Relaxed structures from a DFT study of these cases:
- an O vacancy with added Se near the interface of amorphous Al2O3 on amorphous InGaZnO4
- an O vacancy near the interface of amorphous Al2O3 on amorphous InGaZnO4

They can include metastable forms and reference structures, such as a clean host or a free molecule. Learned potentials proposed many of the starting structures, and made any amorphous part.

A periodic cell (Al52Ga20In20O157SeZn20, charge +2), relaxed in r2SCAN:
270
Lattice="11 0 0 0 11 0 0 0 25.6374" pbc="T T T"
Ga 8.31 3.752 0.343
O 7.603 9.497 0.259
O 0.31 9.947 0.27
In 2.601 3.966 0.51
O 5.72 7.186 0.641
Zn 6.99 0.268 0.748
Zn 3.595 0.555 0.708
Ga 5.721 5.309 1.085
O 8.998 5.333 1.092
In 3.609 7.527 1.092
In 9.443 9.127 1.087
O 5.911 3.253 1.195
In 10.976 6.171 1.185
O 1.433 7.743 1.159
O 3.869 5.392 1.359
O 9.098 2.666 1.641
O 3.368 9.843 1.632
O 3.142 2.225 1.657
Zn 10.997 2.922 1.673
O 0.437 1.002 1.785
Zn 1.494 9.671 1.856
O 0.945 4.5 2.191
O 5.834 0.319 2.393
O 9.651 7.559 2.546
O 8.784 10.641 2.494
Ga 5.788 2.15 2.594
O 6.417 5.587 2.874
Zn 8.463 5.829 2.934
Ga 10.359 0.352 3.111
O 4.334 7.727 3.097
Ga 2.855 2.058 3.442
Zn 8.845 2.894 3.531
O 0.382 9.755 3.477
In 4.302 9.921 3.512
O 1.053 6.735 3.722
O 7.137 2.142 3.866
O 4.595 2.744 3.907
Zn 4.966 4.754 3.948
Ga 1.331 4.892 3.977
Ga 10.744 8.005 3.971
O 2.96 0.427 4.239
Zn 2.878 7.151 4.239
In 7.392 10.98 4.189
O 1.628 3.027 4.347
O 9.352 4.577 4.259
In 6.065 7.37 4.283
O 10.072 1.484 4.532
O 6.043 9.438 4.513
O 3.192 5.223 4.593
O 7.949 6.951 5.003
Zn 1.591 10.233 4.961
O 2.948 8.876 5.085
Ga 5.727 2.483 5.5
O 6.143 4.303 5.541
Zn 0.085 2.932 5.602
O 8.761 10.134 5.556
O 10.684 8.174 5.773
O 0.813 4.893 5.897
In 8.253 5.032 5.936
O 6.639 0.999 6.019
O 5.061 6.847 6.101
In 2.766 4.078 6.378
In 9.759 0.55 6.642
O 4.132 2.391 6.59
In 8.664 8.291 6.587
Zn 0.263 6.529 6.688
O 0.842 10.79 6.663
Zn 2.727 0.933 6.932
In 3.873 8.311 6.872
O 1.484 2.525 7.108
O 9.687 2.645 7.051
Zn 5.615 5.375 7.306
O 4.162 10.419 7.253
O 9.384 6.324 7.35
O 1.772 7.651 7.508
O 6.962 8.871 7.739
Ga 0.767 9.233 7.677
In 6.333 10.886 7.701
O 7.409 4.443 7.782
O 3.956 4.523 8.121
O 8.365 0.451 8.316
O 10.044 9.044 8.346
In 8.019 2.594 8.517
Ga 4.282 2.682 8.557
O 5.976 1.926 8.685
In 0.208 3.045 8.677
Zn 8.526 5.541 8.954
O 4.12 8.335 9.023
O 3.211 1.151 9.053
Ga 3.778 10.246 9.108
O 5.819 6.106 9.192
O 1.868 9.741 9.206
O 10.846 1.115 9.372
Zn 2.182 7.683 9.5
In 6.218 8.131 9.512
O 9.494 3.918 9.617
Ga 9.839 7.986 9.848
O 1.711 3.877 9.88
O 5.543 10.417 9.886
Zn 1.521 0.49 9.953
Ga 4.487 5.236 10.106
O 0.326 6.975 10.082
O 8.193 7.123 10.073
In 9.266 0.156 10.265
O 4.358 3.363 10.465
Zn 5.965 1.527 10.604
O 7.918 1.79 10.641
O 3 6.336 10.696
Ga 2.672 2.933 11.222
In 0.999 5.385 11.193
O 9.666 9.303 11.158
O 1.985 1.278 11.645
In 9.239 3.095 11.631
Zn 7.33 6.373 11.747
O 3.231 9.22 11.727
O 5.282 5.912 11.832
Ga 4.132 7.476 11.858
Zn 4.911 10.263 11.888
O 0.19 3.491 12.026
O 5.804 8.494 11.991
O 4.99 1.12 12.201
O 7.927 4.605 12.195
O 9.896 0.813 12.315
O 2.592 3.951 12.802
Ga 0.66 0.991 12.887
Ga 9.782 8.678 12.897
O 8.209 7.647 13.086
O 0.533 5.632 13.234
Zn 4.032 5.153 13.339
O 0.561 8.197 13.288
Ga 2.236 9.1 13.28
O 3.334 7.197 13.476
Al 0.97 3.971 13.64
Al 7.121 4.129 13.645
Ga 5.476 2.015 13.671
O 7.354 2.308 13.682
Ga 6.662 8.457 13.717
O 5.392 3.848 13.782
O 1.445 10.703 13.903
O 6.601 10.288 14.081
In 8.525 0.521 14.166
O 0.545 2.272 14.312
O 9.526 9.739 14.376
Se 9.69 2.784 14.516
Al 0.666 6.826 14.461
O 7.377 5.418 14.87
O 3.102 9.217 14.999
O 5.784 7.603 15.185
Al 3.625 7.503 15.316
O 5.206 1.379 15.39
O 4.134 5.706 15.399
O 10.186 7.085 15.367
O 0.962 4.298 15.51
O 1.958 6.758 15.613
Al 1.931 10.409 15.67
Al 6.135 10.904 15.715
Al 5.821 5.668 15.828
O 3.12 3.347 15.877
Al 8.632 6.353 15.874
Al 9.887 8.834 15.863
Al 2.534 5.053 16.061
O 7.792 0.248 16.218
Al 1.423 2.55 16.202
O 2.221 0.994 16.311
O 8.261 8.135 16.281
O 0.435 9.584 16.363
Al 4.604 2.704 16.485
O 5.782 4.039 16.71
O 10.766 1.968 16.815
O 5.517 9.668 16.758
Al 6.594 8.189 16.9
Al 9.644 3.306 16.98
O 8.907 4.963 16.957
O 6.714 6.326 17.3
O 3.933 7.629 17.272
O 8.002 2.683 17.396
Al 7.276 4.278 17.626
O 2.732 10.114 17.623
Al 7.917 0.993 17.823
O 2.476 5.221 17.829
Al 4.197 9.262 17.863
O 4.341 1.861 17.974
Al 0.965 9.553 18.102
Al 2.655 1.015 18.19
O 1.666 2.66 18.158
Al 2.757 6.855 18.381
O 1.401 7.919 18.577
O 6.482 0.407 18.655
Al 10.959 1.776 18.7
O 10.281 3.508 18.667
O 6.802 8.449 18.674
O 10.255 9.073 18.698
O 0.951 0.205 18.848
O 9.368 0.761 18.787
Al 1.239 4.312 18.795
O 0.146 5.709 18.955
Al 7.251 6.744 19.135
O 7.534 4.722 19.318
O 8.986 6.782 19.318
Al 10.739 7.415 19.336
Al 9.499 5.02 19.387
Al 5.147 1.431 19.526
O 4.585 9.28 19.631
Al 9.518 10.282 19.734
Al 6.416 9.891 19.822
O 3.379 0.8 19.918
O 3.489 6.701 19.984
O 5.978 6.338 20.311
O 0.524 1.918 20.485
O 6.033 2.757 20.464
O 1.937 4.258 20.452
O 8.02 10.137 20.544
Al 1.026 0.194 20.766
Al 6.177 4.586 20.818
Al 4.891 7.715 20.766
O 5.611 0.293 20.918
O 2.068 9.725 20.872
Al 3.783 10.376 21.013
O 9.811 4.708 21.079
O 0.14 7.432 21.066
Al 3.007 5.484 21.163
O 10.475 10.413 21.151
O 6.264 8.715 21.447
Al 1.354 2.98 21.56
O 4.437 4.549 21.669
Al 1.677 8.177 21.826
Al 6.64 1.619 21.851
Al 0.121 5.771 21.942
O 3.675 8.309 22.004
O 1.899 6.318 22.248
Al 7.622 9.586 22.177
O 8.292 2.331 22.289
O 7.212 4.858 22.32
O 2.76 2.437 22.536
Al 8.87 4.169 22.475
O 1.056 0.48 22.575
O 0.538 3.999 22.71
O 3.907 10.915 22.807
Al 10.643 10.263 22.93
O 7.031 0.085 23.037
Al 4.198 3.351 22.955
O 9.099 9.078 23.033
O 5.652 2.366 23.156
O 9.852 5.934 23.21
O 0.798 8.875 23.316
Al 2.523 0.848 23.356
O 5.047 6.463 23.544
Al 4.185 7.943 23.646
Al 6.596 5.78 23.721
Al 9.315 7.471 23.823
Al 5.395 10.848 23.788
Al 8.736 1.713 23.91
O 10.042 0.546 24.228
O 9.346 3.534 24.233
O 7.605 7.178 24.211
O 5.414 9.134 24.262
Al 0.122 3.975 24.386
O 4.11 3.491 24.715
O 2.873 8.081 24.784
O 2.183 0.56 25.015
Al 1.084 8.421 25.05
Al 5.756 2.651 25.051
O 6.717 4.618 25.096
O 7.538 1.958 25.215
O 1.039 5.189 25.246
Al 6.601 8.24 25.229
O 5.241 0.822 25.275
O 10.3 7.699 25.282
O 0.619 2.612 25.389
Al 0.481 0.779 25.547

A periodic cell (Al52Ga20In20O157SeZn20, charge +2), relaxed in r2SCAN:
270
Lattice="11 0 0 0 11 0 0 0 25.6374" pbc="T T T"
Ga 8.305 3.719 0.316
O 7.578 9.477 0.271
O 0.296 9.934 0.254
In 2.584 3.952 0.495
O 5.687 7.175 0.628
Zn 3.58 0.557 0.703
Zn 6.971 0.252 0.754
Ga 5.709 5.299 1.06
O 8.973 5.313 1.05
In 3.587 7.503 1.117
In 9.427 9.118 1.07
O 5.884 3.251 1.183
In 10.949 6.153 1.155
O 1.416 7.73 1.167
O 3.857 5.368 1.37
O 9.096 2.66 1.642
O 3.124 2.213 1.678
Zn 10.998 2.922 1.669
O 3.323 9.898 1.706
O 0.423 0.992 1.771
Zn 1.457 9.664 1.843
O 0.921 4.518 2.188
O 5.816 0.32 2.422
O 9.624 7.533 2.524
O 8.747 10.641 2.472
Ga 5.764 2.156 2.581
O 6.405 5.609 2.851
Zn 8.433 5.807 2.882
Ga 10.321 0.361 3.081
O 4.316 7.745 3.109
O 0.326 9.743 3.45
Ga 2.843 2.074 3.461
Zn 8.849 2.917 3.528
In 4.259 9.945 3.561
O 7.125 2.18 3.845
O 1.064 6.754 3.754
O 4.586 2.756 3.905
Zn 4.949 4.774 3.909
Ga 1.317 4.911 3.978
Ga 10.702 7.976 3.952
O 9.35 4.615 4.233
In 7.367 10.988 4.172
O 1.584 3.045 4.309
Zn 2.891 7.157 4.296
In 6.057 7.396 4.283
O 2.915 0.495 4.426
O 10.052 1.486 4.511
O 3.185 5.221 4.591
O 5.995 9.468 4.564
O 7.929 6.997 5.026
Zn 1.481 10.145 4.961
O 2.943 8.913 5.104
Ga 5.799 2.543 5.461
O 6.167 4.369 5.498
O 8.729 10.132 5.539
Zn 0.124 2.912 5.607
O 10.67 8.183 5.747
O 0.826 4.909 5.931
In 8.275 5.08 5.921
O 6.673 1.033 5.993
O 5.013 6.903 6.088
In 2.78 4.134 6.412
Zn 2.84 0.971 6.519
In 9.747 0.552 6.597
O 4.204 2.452 6.567
In 8.672 8.312 6.606
O 0.786 10.789 6.642
Zn 0.289 6.575 6.691
In 3.894 8.403 6.898
O 9.746 2.643 7.039
O 1.571 2.476 7.061
Zn 5.64 5.447 7.275
O 4.135 10.561 7.281
O 9.401 6.353 7.352
O 1.784 7.725 7.529
Ga 0.784 9.304 7.736
In 6.376 10.924 7.679
O 7.418 4.462 7.755
O 6.959 8.908 7.75
O 4.015 4.578 8.084
O 8.407 0.463 8.305
O 10.068 9.045 8.383
In 8.067 2.614 8.489
Ga 4.377 2.732 8.489
O 6.041 1.916 8.622
In 0.271 3.013 8.655
Zn 8.525 5.563 8.945
O 4.144 8.453 9.022
Ga 3.801 10.387 9.131
O 5.872 6.199 9.159
O 1.909 9.822 9.225
O 10.86 1.119 9.397
O 3.324 1.316 9.389
Zn 2.254 7.764 9.518
O 9.508 3.917 9.565
In 6.234 8.214 9.556
O 1.858 3.808 9.769
Ga 9.894 7.983 9.885
O 5.576 10.473 9.911
Zn 1.493 0.485 10.05
Ga 4.614 5.285 10.125
O 0.412 7.005 10.124
O 8.242 7.141 10.092
In 9.274 0.164 10.274
O 4.595 3.422 10.381
Zn 5.986 1.559 10.574
O 7.936 1.791 10.636
O 3.087 6.37 10.663
Ga 2.922 2.721 10.978
In 1.177 5.355 11.065
O 9.725 9.327 11.179
In 9.222 3.128 11.604
O 1.953 1.282 11.727
O 0.196 3.55 11.781
O 5.346 5.954 11.84
Zn 7.365 6.409 11.764
O 3.213 9.206 11.795
Ga 4.163 7.485 11.914
Zn 4.88 10.307 11.914
O 5.792 8.549 12.001
O 4.954 1.184 12.173
O 7.94 4.633 12.211
O 9.913 0.858 12.36
O 2.766 3.857 12.523
Ga 9.769 8.693 12.921
Ga 0.656 0.938 12.967
O 8.186 7.695 13.088
Al 1.163 3.78 13.221
O 0.539 8.095 13.266
Ga 2.188 9.052 13.319
Zn 4.014 5.139 13.377
O 0.791 5.442 13.367
O 3.34 7.108 13.501
Ga 5.501 2.027 13.661
O 7.382 2.337 13.693
Al 7.124 4.156 13.661
Ga 6.641 8.5 13.743
O 5.396 3.861 13.79
O 1.399 10.651 13.973
O 6.581 10.331 14.09
In 8.577 0.596 14.249
O 0.651 2.458 14.311
O 9.546 9.769 14.388
Se 9.766 2.916 14.479
Al 0.638 6.748 14.464
O 7.365 5.42 14.899
O 3.044 9.133 15.019
O 5.762 7.609 15.183
O 10.14 7.064 15.32
O 5.172 1.409 15.373
Al 3.593 7.433 15.36
O 4.098 5.665 15.48
O 1.894 6.67 15.655
Al 1.937 10.362 15.741
Al 6.117 10.941 15.731
O 2.984 3.371 15.809
Al 5.798 5.646 15.87
Al 8.593 6.365 15.922
Al 9.884 8.822 15.861
O 7.785 0.263 16.217
Al 2.401 5.025 16.215
O 2.245 0.971 16.313
Al 1.374 2.488 16.345
O 8.255 8.162 16.28
O 0.68 4.21 16.426
O 0.431 9.535 16.392
Al 4.521 2.734 16.457
O 5.787 4.005 16.723
O 10.73 1.841 16.843
O 5.496 9.686 16.756
Al 9.921 3.458 16.943
Al 6.581 8.206 16.893
O 8.922 5.007 17.01
O 8.158 2.695 17.314
O 6.713 6.357 17.285
O 3.918 7.623 17.292
Al 7.336 4.194 17.599
O 2.718 10.083 17.62
Al 7.972 1.037 17.808
O 4.321 1.868 17.949
Al 4.196 9.253 17.878
O 2.592 5.2 17.954
Al 0.946 9.514 18.136
Al 2.654 0.978 18.227
O 1.68 2.559 18.24
Al 2.781 6.853 18.448
O 6.511 0.438 18.635
O 1.408 7.897 18.618
Al 10.93 1.725 18.728
O 10.318 3.476 18.722
Al 1.178 4.291 18.693
O 6.792 8.457 18.667
O 10.239 9.036 18.709
O 9.355 0.731 18.84
O 0.94 0.149 18.886
O 0.11 5.712 18.915
Al 7.233 6.733 19.116
O 7.514 4.689 19.293
Al 9.482 5.003 19.377
O 8.956 6.771 19.358
Al 10.718 7.386 19.35
Al 5.157 1.423 19.498
O 4.589 9.267 19.642
Al 6.418 9.896 19.813
Al 9.504 10.24 19.75
O 3.418 0.758 19.907
O 3.491 6.72 20.049
O 5.973 6.327 20.303
O 1.865 4.269 20.421
O 0.491 1.858 20.527
O 6.019 2.746 20.456
O 8.009 10.103 20.558
Al 0.993 0.148 20.798
Al 6.168 4.572 20.789
Al 4.897 7.699 20.806
O 5.634 0.282 20.91
O 2.062 9.704 20.884
Al 3.78 10.343 21.024
O 9.79 4.7 21.077
Al 2.976 5.449 21.149
O 0.136 7.4 21.076
O 10.454 10.352 21.176
Al 1.329 2.979 21.522
O 6.254 8.698 21.479
O 4.415 4.523 21.653
Al 6.627 1.609 21.831
Al 1.676 8.146 21.828
Al 0.118 5.741 21.938
O 3.671 8.334 22.027
Al 7.613 9.57 22.191
O 8.274 2.313 22.275
O 7.195 4.837 22.305
O 1.9 6.295 22.263
O 2.73 2.413 22.509
Al 8.851 4.14 22.46
O 1.038 0.414 22.61
O 0.528 3.978 22.701
O 3.91 10.923 22.808
Al 4.173 3.321 22.932
Al 10.627 10.217 22.951
O 7.044 0.083 23.056
O 5.632 2.338 23.149
O 9.082 9.051 23.059
O 9.858 5.902 23.227
Al 2.508 0.834 23.35
O 0.785 8.825 23.324
O 5.039 6.468 23.525
Al 6.579 5.763 23.699
Al 4.178 7.948 23.66
Al 9.306 7.437 23.825
Al 5.394 10.853 23.789
Al 8.698 1.67 23.891
O 10.016 0.524 24.237
O 9.328 3.502 24.22
O 7.594 7.149 24.219
O 5.408 9.138 24.27
Al 0.1 3.97 24.369
O 4.082 3.467 24.698
O 2.877 8.087 24.815
O 2.176 0.563 25.017
Al 5.74 2.65 25.038
O 6.687 4.594 25.073
Al 1.078 8.399 25.051
O 7.522 1.949 25.216
O 1.03 5.179 25.233
Al 6.586 8.222 25.221
O 5.235 0.814 25.289
O 10.286 7.682 25.289
O 0.608 2.612 25.385
Al 0.464 0.775 25.529

A periodic cell (Al52Ga20In20O157SeZn20, charge +3, net moment 1 μB), relaxed in r2SCAN:
270
Lattice="11 0 0 0 11 0 0 0 25.6374" pbc="T T T"
Ga 8.292 3.742 0.081
O 7.63 9.46 0.239
O 0.359 9.996 0.251
In 2.617 3.986 0.463
O 5.771 7.163 0.614
Zn 3.547 0.603 0.719
Zn 6.85 0.1 0.83
Ga 5.727 5.291 1.086
O 9.049 5.25 1.118
In 3.669 7.553 1.067
In 9.482 9.185 1.101
O 5.864 3.231 1.172
O 1.505 7.799 1.164
O 3.88 5.41 1.33
In 0.083 6.229 1.272
Zn 0.045 2.989 1.576
O 9.086 3.055 1.639
O 3.401 9.875 1.614
O 0.269 1.076 1.7
O 3.06 2.265 1.653
Zn 1.527 9.717 1.842
O 0.931 4.521 2.242
O 5.797 0.336 2.445
O 9.654 7.558 2.545
O 8.764 10.678 2.488
Ga 5.844 2.176 2.608
O 6.431 5.58 2.866
Zn 8.455 5.873 2.986
Ga 10.354 0.373 3.116
O 4.359 7.748 3.081
O 0.381 9.785 3.448
Ga 2.875 2.101 3.454
In 4.303 9.941 3.519
Zn 8.895 2.933 3.594
O 1.053 6.759 3.681
O 7.216 2.129 3.824
O 4.627 2.754 3.903
Zn 4.975 4.777 3.968
Ga 1.332 4.913 4.013
Ga 10.748 8.028 3.972
O 2.935 0.438 4.182
Zn 2.884 7.173 4.205
In 7.4 10.997 4.228
O 9.364 4.631 4.275
In 6.062 7.391 4.298
O 1.671 3.056 4.401
O 10.096 1.529 4.514
O 6.048 9.455 4.526
O 3.199 5.256 4.6
O 7.952 6.968 4.996
Zn 1.595 10.254 4.957
O 2.95 8.891 5.068
Ga 5.684 2.503 5.543
O 6.15 4.306 5.545
Zn 0.107 2.935 5.632
O 8.794 10.174 5.57
O 10.683 8.19 5.765
O 0.811 4.926 5.908
O 6.608 1.02 6.008
In 8.257 5.052 5.959
O 5.066 6.859 6.108
In 2.758 4.107 6.398
O 4.101 2.404 6.601
In 8.666 8.318 6.592
In 9.78 0.564 6.709
Zn 0.256 6.554 6.712
O 0.859 10.804 6.663
In 3.869 8.326 6.868
Zn 2.697 0.95 6.98
O 1.471 2.554 7.138
O 9.674 2.664 7.051
Zn 5.615 5.398 7.327
O 4.147 10.433 7.258
O 9.377 6.349 7.359
O 1.774 7.669 7.503
O 6.955 8.888 7.73
Ga 0.777 9.252 7.693
In 6.315 10.903 7.703
O 7.404 4.463 7.792
O 3.957 4.538 8.128
O 8.34 0.465 8.324
O 10.047 9.062 8.339
In 8.004 2.611 8.531
Ga 4.267 2.698 8.578
O 5.962 1.94 8.682
In 0.193 3.06 8.705
Zn 8.52 5.557 8.97
O 4.118 8.342 9.016
O 3.2 1.159 9.062
Ga 3.773 10.25 9.119
O 5.82 6.118 9.21
O 1.865 9.748 9.218
O 10.829 1.09 9.31
Zn 2.186 7.684 9.5
In 6.217 8.148 9.513
O 9.479 3.927 9.628
Ga 9.842 7.999 9.845
O 1.709 3.884 9.888
O 5.541 10.425 9.886
Zn 1.501 0.499 9.957
Ga 4.488 5.245 10.126
O 0.323 6.974 10.063
O 8.191 7.143 10.074
In 9.254 0.168 10.273
O 4.35 3.37 10.473
Zn 5.957 1.53 10.608
O 7.907 1.802 10.643
O 2.996 6.343 10.701
Ga 2.663 2.936 11.233
In 0.994 5.394 11.197
O 9.668 9.313 11.155
O 1.964 1.282 11.642
In 9.223 3.102 11.652
Zn 7.325 6.381 11.747
O 3.234 9.224 11.727
O 5.274 5.912 11.846
Ga 4.131 7.48 11.864
Zn 4.916 10.262 11.901
O 0.181 3.491 12.023
O 5.806 8.491 11.989
O 4.974 1.122 12.2
O 7.908 4.61 12.196
O 9.887 0.82 12.307
O 2.582 3.949 12.811
Ga 0.647 0.988 12.89
Ga 9.778 8.68 12.893
O 8.208 7.646 13.088
O 0.523 5.629 13.232
Zn 4.022 5.151 13.344
O 0.557 8.196 13.278
Ga 2.234 9.098 13.277
O 3.324 7.201 13.477
Al 0.956 3.967 13.641
Al 7.101 4.127 13.643
Ga 5.463 2.011 13.673
O 7.341 2.305 13.677
Ga 6.659 8.449 13.721
O 5.375 3.841 13.791
O 1.431 10.697 13.901
O 6.588 10.281 14.078
In 8.51 0.518 14.17
O 0.531 2.266 14.315
O 9.518 9.739 14.373
Se 9.677 2.776 14.522
Al 0.664 6.827 14.453
O 7.36 5.413 14.87
O 3.09 9.216 15.003
O 5.778 7.598 15.19
Al 3.616 7.5 15.315
O 5.194 1.37 15.39
O 4.123 5.7 15.399
O 10.182 7.08 15.356
O 0.951 4.291 15.508
O 1.95 6.753 15.611
Al 1.906 10.398 15.665
Al 6.12 10.893 15.711
Al 5.808 5.657 15.835
O 3.106 3.335 15.886
Al 8.633 6.339 15.852
Al 9.876 8.824 15.855
Al 2.521 5.045 16.053
O 7.775 0.237 16.222
Al 1.411 2.54 16.203
O 2.197 0.976 16.319
O 8.255 8.117 16.275
O 0.42 9.572 16.371
Al 4.592 2.692 16.489
O 5.768 4.029 16.722
O 10.754 1.973 16.827
O 5.516 9.662 16.767
O 8.898 4.955 16.942
Al 6.591 8.179 16.898
Al 9.631 3.305 16.997
O 6.701 6.312 17.314
O 3.929 7.624 17.267
O 7.988 2.673 17.399
Al 7.272 4.273 17.623
O 2.718 10.095 17.641
Al 7.906 0.983 17.824
O 2.456 5.217 17.821
Al 4.191 9.255 17.861
O 4.319 1.828 17.969
Al 0.954 9.531 18.109
Al 2.637 0.984 18.19
O 1.654 2.641 18.168
Al 2.759 6.845 18.373
O 1.385 7.886 18.576
O 6.478 0.39 18.677
Al 10.949 1.77 18.708
O 10.248 3.495 18.699
O 6.827 8.44 18.674
O 10.252 9.05 18.716
O 9.357 0.752 18.792
Al 1.27 4.29 18.812
O 0.936 0.192 18.858
O 0.173 5.662 19.101
Al 7.266 6.731 19.121
O 7.534 4.689 19.328
O 8.999 6.743 19.322
Al 10.741 7.393 19.359
Al 5.115 1.382 19.511
Al 9.501 4.988 19.467
O 4.606 9.264 19.627
Al 9.521 10.273 19.733
Al 6.431 9.869 19.822
O 3.389 0.739 19.927
O 3.531 6.685 19.959
O 6.004 6.327 20.31
O 5.992 2.738 20.429
O 2.028 4.207 20.429
O 0.525 1.915 20.503
O 8.028 10.126 20.56
Al 4.915 7.699 20.745
Al 1.021 0.186 20.77
Al 6.165 4.573 20.777
O 2.039 9.696 20.863
O 5.63 0.263 20.957
Al 3.76 10.293 21.037
Al 3.049 5.465 21.134
O 0.119 7.436 21.091
O 9.741 4.715 21.194
O 10.468 10.411 21.156
O 6.289 8.687 21.447
Al 1.4 2.972 21.552
O 4.467 4.532 21.672
Al 6.574 1.614 21.762
Al 1.666 8.16 21.819
Al 0.175 5.767 21.949
O 3.714 8.36 21.971
O 8.246 2.167 22.248
O 1.965 6.343 22.19
Al 7.664 9.508 22.168
O 7.182 4.751 22.298
Al 8.76 3.906 22.404
O 2.799 2.388 22.494
O 1.064 0.442 22.588
O 0.654 4.044 22.68
O 3.905 10.879 22.835
Al 4.216 3.31 22.929
Al 10.666 10.221 22.919
O 9.134 9.027 23.03
O 7.13 0.029 23.131
O 5.641 2.263 23.149
O 0.813 8.848 23.331
Al 2.528 0.842 23.353
O 10.239 6.025 23.41
O 5.105 6.495 23.487
Al 4.218 7.96 23.611
Al 6.624 5.753 23.669
Al 8.444 1.247 23.802
Al 5.401 10.835 23.789
Al 9.428 7.464 23.871
O 9.29 3.728 24.119
O 9.976 0.455 24.188
O 7.694 7.105 24.185
O 5.477 9.118 24.234
Al 0.05 4.214 24.304
O 4.125 3.459 24.685
O 2.92 8.105 24.765
O 2.156 0.685 25.019
Al 5.734 2.601 25.064
O 6.694 4.618 25.073
Al 1.128 8.445 25.064
O 7.551 1.949 25.183
Al 6.659 8.185 25.178
O 5.248 0.778 25.301
O 0.464 2.707 25.285
O 1.096 5.236 25.308
O 10.313 7.739 25.388
Al 0.416 0.857 25.471
